Computed properties of CaHfNb2B8 (Immm)

This crystal was derived from CaNbB4 (P6/mmm; itself a constructed crystal) by replacing 50% of the Ca by Ba in an ordered pattern, then replacing Ba by Hf.

Structure relaxed by r2SCAN in a DFT program. Relaxed separately: PBEsol, the machine-learned potential PET-OMat-S and the hybrid HSEsol.

Computing times, on virtual CPUs of a shared AMD EPYC server
Method | k-points | One run
r2SCAN | 10×10×10 | 1.8 min on 1 CPU
PBEsol | 10×10×10 | 71 s on 1 CPU
r2SCAN+SOC | 10×10×10 | 2 min on 2 CPUs
HSE06 | 10×10×10 | 42 s on 16 CPUs
HSEsol | 10×10×10 | 47 s on 16 CPUs
PET-OMat-S | n/a | 1.1 s on 1 CPU
One run is the wall time to compute the 12-atom cell from scratch, at fixed geometry with those k-points, plus any analysis of its bands, orbitals and charges, which differs between methods.

HSEsol tends to make a metal's bands too wide and its moments too large, so a GGA is often nearer to measurement. HSEsol is HSE06's screened hybrid on PBEsol in place of PBE. The density of states is a broadened average over interpolated bands, and can be 20% or more from the value at the Fermi level itself.

Formation energy (eV/atom): r2SCAN gives −0.750, PBEsol gives −0.766, PET-OMat-S gives −0.653
Volume per atom (Å³): r2SCAN gives 9.89, PBEsol gives 9.71, PET-OMat-S gives 9.98, HSEsol gives 9.65
Bulk modulus (GPa): PBEsol gives 241, PET-OMat-S gives 226
Density of states within 0.4 eV of E_F (states/eV per atom): r2SCAN gives 0.15, PBEsol gives 0.15, HSEsol gives 0.13
Shear modulus (GPa): PBEsol gives 233, PET-OMat-S gives 203
Debye temperature from elasticity (K): PBEsol gives 883, PET-OMat-S gives 830
Highest phonon at Γ (cm⁻¹): r2SCAN gives 800, PBEsol gives 808, PET-OMat-S gives 774

It has no band gap in r2SCAN, and the states at the Fermi level are mainly Nb d and B p. It has none in HSE06 or HSEsol either.

At 0 K, r2SCAN finds no imaginary vibration at the zone centre.

Orthorhombic, Immm (No. 71), with a = 3.108 Å, b = 5.408 Å, c = 14.118 Å
B 8l (0, 0.335, 0.3697), 8l (0, 0.330, 0.1320)
Hf 2a (0, 0, 0)
Ca 2c (0, 0, 1/2)
Nb 4i (0, 0, 0.2500)